Relaxed structures: Im-3m Li(110) on Pm-3m Sr3SnO(110)

9 cells of Li(110) on 2 of Sr3SnO(110), with [1-1-1] along [1-11]; the film is strained by −1.5% and −1.5% in the plane and +1.0% along its normal. The learned potential PET-MAD placed the film on the substrate, for up to three pairs of terminations. DFT then relaxed up to 6 Å on each side of the interface, with the rest of the substrate held and the rest of the film rigid, and the same atoms of each slab alone.

The interface (Li45O8Sn8Sr24), relaxed in r2SCAN+rVV10:
85
Lattice="5.1311 7.2564 0 -5.1311 7.2564 0 0 0 38.4" pbc="T T F"
Sr -2.568 9.483 6.515
Sr 2.563 9.483 6.515
Sr -0.002 7.122 7.856
O -2.569 7.488 7.933
O 2.562 7.488 7.933
Sr -0.002 14.379 7.856
Sn -0.001 3.518 8.052
Sn -0.001 10.774 8.052
Sr -2.565 5.327 9.532
Sr 2.566 5.327 9.532
Sr -2.566 8.934 9.928
Sr 2.565 8.934 9.928
Sr -0.001 3.67 11.586
Sn -0.001 7.2 11.567
O -2.568 10.877 11.582
Sr -0.001 10.926 11.586
O 2.563 10.877 11.582
Sn -0.001 14.456 11.567
Sr -2.566 5.442 13.382
Sr 2.566 5.442 13.382
Sr -2.566 9.071 13.382
Sr 2.566 9.07 13.382
Sn -0.007 3.607 15.21
O -2.561 7.246 15.19
O 2.556 7.247 15.196
Sr -0.002 7.267 15.18
Sn -0.002 10.85 15.203
Sr -0.004 14.475 15.173
Sr -2.537 5.395 16.995
Sr 2.515 5.392 16.975
Sr 2.614 9.042 17.027
Sr -2.621 9.057 16.981
Sn -5.115 7.253 18.735
O 2.558 3.641 18.763
Sr -0.008 10.788 18.756
O 2.545 10.904 18.801
Sn 0 7.25 18.925
Sr -0.018 3.586 18.983
Li -2.578 9.354 19.956
Li 2.45 9.426 20.082
Sr 2.75 5.611 20.523
Sr -2.684 5.67 20.591
Li 0.036 0.741 21.6
Li -0.546 8.405 21.651
Li 0.173 5.734 22.473
Li 0.271 10.96 22.527
Li 1.932 3.017 22.617
Li -1.178 3.203 22.627
Li 2.086 8.303 22.702
Li -2.837 7.951 24.255
Li 2.692 6.143 24.448
Li -1.904 5.137 24.612
Li 0.383 13.004 24.562
Li -0.648 1.373 24.697
Li 0.026 7.47 24.748
Li 1.749 9.933 24.846
Li -1.309 10.422 24.799
Li 0.752 4.029 24.863
Li 1.547 2.454 27.112
Li -1.303 3.26 27.112
Li 3.258 4.873 27.112
Li 0.407 5.679 27.112
Li -2.444 6.485 27.112
Li 4.968 7.292 27.112
Li 2.118 8.098 27.112
Li -0.733 8.904 27.112
Li 0.977 11.323 27.112
Li -0.733 1.651 29.544
Li 0.978 4.069 29.544
Li -1.873 4.876 29.544
Li 2.688 6.488 29.544
Li -0.162 7.295 29.544
Li -3.013 8.101 29.544
Li 1.548 9.713 29.544
Li -1.303 10.52 29.544
Li 0.408 12.938 29.544
Li 1.546 2.458 31.922
Li -1.304 3.264 31.922
Li 3.257 4.876 31.922
Li 0.406 5.683 31.922
Li -2.444 6.489 31.922
Li 4.967 7.295 31.922
Li 2.117 8.101 31.922
Li -0.734 8.908 31.922
Li 0.976 11.326 31.922

The strained slab of Im-3m Li(110) alone (Li45), relaxed in r2SCAN+rVV10:
45
Lattice="5.1311 7.2564 0 -5.1311 7.2564 0 0 0 23.04" pbc="T T F"
Li 1.536 2.439 6.713
Li -1.314 3.245 6.713
Li 3.247 4.858 6.713
Li 0.396 5.664 6.713
Li -2.455 6.471 6.713
Li 4.957 7.277 6.713
Li 2.106 8.083 6.713
Li -0.744 8.889 6.713
Li 0.966 11.308 6.713
Li -0.741 1.633 9.089
Li 0.969 4.051 9.089
Li -1.882 4.858 9.089
Li 2.679 6.47 9.089
Li -0.171 7.277 9.089
Li -3.022 8.083 9.089
Li 1.539 9.695 9.089
Li -1.312 10.502 9.089
Li 0.399 12.92 9.089
Li 1.538 2.435 11.517
Li -1.312 3.241 11.517
Li 3.248 4.854 11.517
Li 0.398 5.66 11.517
Li -2.453 6.466 11.517
Li 4.959 7.273 11.517
Li 2.108 8.079 11.517
Li -0.742 8.885 11.517
Li 0.968 11.304 11.517
Li -0.742 1.632 13.949
Li 0.969 4.051 13.949
Li -1.882 4.857 13.949
Li 2.679 6.469 13.949
Li -0.172 7.276 13.949
Li -3.022 8.082 13.949
Li 1.539 9.694 13.949
Li -1.312 10.501 13.949
Li 0.399 12.919 13.949
Li 1.537 2.439 16.327
Li -1.313 3.245 16.327
Li 3.247 4.857 16.327
Li 0.397 5.664 16.327
Li -2.454 6.47 16.327
Li 4.958 7.276 16.327
Li 2.107 8.082 16.327
Li -0.743 8.889 16.327
Li 0.967 11.307 16.327
